Relaxed surfaces of K2Ba5Mg4Mn8As12 (P-3m1)

Miller indices refer to the conventional cell with roughly a = 4.4 Å, c = 46.4 Å. A slab's termination, or an adsorbate's site, needn't be the most stable one. Unless it was free, the lattice is the bulk crystal's, which may come from another functional.

A (0001) slab (12 As, 5 Ba, 2 K, 4 Mg and 8 Mn atoms, net moment 0.1 μB), relaxed in r2SCAN+rVV10 with the first 25 atoms held:
31
Lattice="4.3866 0 0 -2.1933 3.7989 0 0 0 61.1864" pbc="T T F"
As 0 2.533 12.81
Mn 2.193 1.266 13.592
Mn 0 2.533 15.324
As 2.193 1.266 16.093
Ba 0 0 18.235
As 0 2.533 20.359
Mn 2.193 1.266 21.135
Mn 0 2.533 22.868
As 2.193 1.266 23.641
Ba 0 0 25.774
As 0 2.533 27.906
Mn 2.193 1.266 28.68
Mn 0 2.533 30.413
As 2.193 1.266 31.188
Ba 0 0 33.312
As 0 2.533 35.454
Mn 2.193 1.266 36.223
Mn 0 2.533 37.955
As 2.193 1.266 38.738
Ba 0 0 40.82
As 0 2.533 43.131
Mg 2.193 1.266 43.647
K 0 0 46.052
As 2.193 1.266 47.914
Mg 0 2.533 48.707
Mg 0 2.533 7.859
As 2.193 1.266 8.461
Ba 0 0 10.673
Mg 2.193 1.266 50.626
As 0 2.533 51.433
K 0 0 53.286

A (01-11) slab (36 As, 15 Ba, 6 K, 12 Mg and 24 Mn atoms, net moment 1.8 μB), relaxed in r2SCAN+rVV10 with the first 41 atoms held:
93
Lattice="4.3866 0 0 -2.1933 47.9421 0 0 0 29.1584" pbc="T T F"
As 2.193 13.425 12.29
Mn 2.193 45.447 12.285
K 0 28.028 12.399
Mn 2.193 10.919 12.489
As 2.193 42.946 12.484
As 2.193 5.9 12.888
Mn 2.193 37.926 12.883
K 0 20.817 12.972
Mn 2.193 3.399 13.087
As 2.193 35.42 13.082
Ba 0 15.602 13.387
Mg 2.193 30.526 13.471
As 0 46.318 13.486
Mn 0 43.819 13.684
As 2.193 26.273 13.809
Ba 0 8.117 13.982
Mg 2.193 23.564 14.024
As 0 38.794 14.084
Mn 0 36.301 14.282
As 2.193 18.006 14.466
Ba 0 0.602 14.579
As 0 31.141 14.692
Mn 2.193 12.845 14.876
As 2.193 10.352 15.074
Mg 0 25.582 15.134
Ba 2.193 41.029 15.177
As 0 22.873 15.35
Mn 2.193 5.327 15.474
As 2.193 2.828 15.673
Mg 0 18.62 15.688
Ba 2.193 33.545 15.772
As 0 13.726 16.077
Mn 0 45.748 16.072
K 2.193 28.329 16.186
Mn 0 11.22 16.276
As 0 43.247 16.271
As 0 6.201 16.675
Mn 0 38.227 16.67
K 2.193 21.118 16.759
Mn 0 3.7 16.874
As 0 35.721 16.869
K 2.193 26.602 7.573
Ba 2.193 32.691 8.326
As 2.193 2.322 8.378
Mn 2.193 4.708 8.617
As 0 5.723 9.236
Mn 0 3.113 9.348
As 0 34.906 9.337
Mg 0 29.346 9.664
Mn 0 37.364 9.685
As 0 26.427 9.773
Ba 2.193 7.962 10.129
As 2.193 38.429 10.3
Mg 0 23.718 10.429
Mn 2.193 35.834 10.512
Ba 2.193 0.388 10.738
As 2.193 30.597 10.774
As 0 17.615 10.866
Mg 2.193 25.641 11.248
Ba 0 40.75 11.343
As 0 10.025 11.387
As 2.193 22.879 11.362
Mn 0 12.452 11.584
Mn 0 5.034 11.737
Mg 2.193 18.315 11.769
As 0 2.504 11.939
Ba 0 33.077 12.01
Ba 2.193 16.071 17.15
As 2.193 46.642 17.22
Mg 0 30.85 17.39
Mn 2.193 44.111 17.421
Mn 2.193 36.694 17.575
Ba 2.193 8.395 17.815
As 0 26.262 17.798
As 2.193 39.121 17.772
Mg 0 23.502 17.911
As 2.193 31.549 18.31
Ba 2.193 0.817 18.42
As 0 18.539 18.381
Mn 0 13.321 18.648
Mg 2.193 25.424 18.73
As 0 10.723 18.859
Ba 0 41.181 19.03
As 2.193 22.711 19.387
Mn 2.193 11.785 19.477
Mg 2.193 19.792 19.494
As 2.193 14.243 19.829
Mn 2.193 46.032 19.81
As 2.193 43.423 19.922
Mn 0 44.437 20.543
Ba 0 16.451 20.836
As 0 46.822 20.78
K 0 22.558 21.586

A (01-12) slab (36 As, 15 Ba, 6 K, 12 Mg and 24 Mn atoms, net moment 1.4 μB), relaxed in r2SCAN+rVV10 with the first 48 atoms held:
93
Lattice="4.3866 0 0 0 48.3916 0 0 0 29.8341" pbc="T T F"
As 2.193 46.087 12.125
Mn 0 37.674 12.181
Mn 2.193 12.229 12.379
K 2.193 27.768 12.473
Mn 2.193 43.611 12.519
As 0 35.191 12.575
Mg 0 18.05 12.736
As 2.193 9.759 12.772
Ba 0 0 13.041
Mg 0 30.342 13.346
As 2.193 38.632 13.31
As 0 13.201 13.507
Mn 2.193 4.78 13.563
K 2.193 20.624 13.609
Mn 2.193 36.163 13.703
Mn 0 10.718 13.902
As 2.193 2.305 13.957
As 0 26.128 14.016
Ba 0 40.946 14.225
Ba 2.193 15.457 14.43
Mg 0 23.445 14.443
As 2.193 31.05 14.516
As 0 5.745 14.692
Mn 2.193 45.72 14.748
Mn 0 3.268 15.086
As 2.193 43.243 15.142
As 0 17.938 15.318
Mg 2.193 25.543 15.391
Ba 0 33.531 15.404
Ba 2.193 8.042 15.609
As 2.193 22.86 15.818
Mn 2.193 38.27 15.932
As 0 46.683 15.877
Mn 0 12.825 16.131
K 0 28.364 16.225
As 2.193 35.787 16.327
Mn 0 44.208 16.271
As 0 10.356 16.524
Mg 2.193 18.646 16.488
Ba 2.193 0.596 16.793
Mg 2.193 30.939 17.098
As 0 39.229 17.062
Mn 0 5.377 17.315
As 2.193 13.797 17.259
K 0 21.22 17.361
Mn 0 36.759 17.455
As 0 2.901 17.709
Mn 2.193 11.314 17.653
K 0 25.974 7.774
Ba 0 32.108 8.051
As 2.193 34.385 8.878
Mn 2.193 36.865 9.037
Mg 2.193 28.879 9.643
As 0 37.969 9.57
As 2.193 25.975 9.978
Mn 0 35.399 9.981
Ba 2.193 40.387 10.425
Mn 0 4.285 10.494
As 0 1.891 10.565
As 0 30.211 10.66
Mg 2.193 23.321 10.847
As 2.193 5.317 11.03
Mn 2.193 2.731 11.395
As 0 42.592 11.45
Mg 0 25.302 11.511
Mn 0 45.045 11.504
Ba 2.193 32.774 11.69
Ba 0 7.603 11.766
As 2.193 17.334 11.812
As 0 22.56 11.842
As 2.193 26.426 17.994
As 0 31.653 18.025
Ba 2.193 41.454 18.022
Ba 0 16.217 18.144
Mg 2.193 23.686 18.324
As 2.193 6.357 18.419
Mn 2.193 3.908 18.484
Mn 0 46.384 18.47
As 0 43.823 18.87
Mg 0 25.666 18.989
As 2.193 18.775 19.172
Ba 0 8.623 19.395
Mn 2.193 44.897 19.42
As 2.193 47.353 19.605
Mn 2.193 13.592 19.853
As 0 23.011 19.856
Mg 0 20.104 20.193
As 2.193 11.016 20.269
Ba 0 1.164 20.483
Mn 0 12.127 20.793
As 0 14.603 20.959
Ba 2.193 16.893 21.781
K 2.193 22.982 22.057
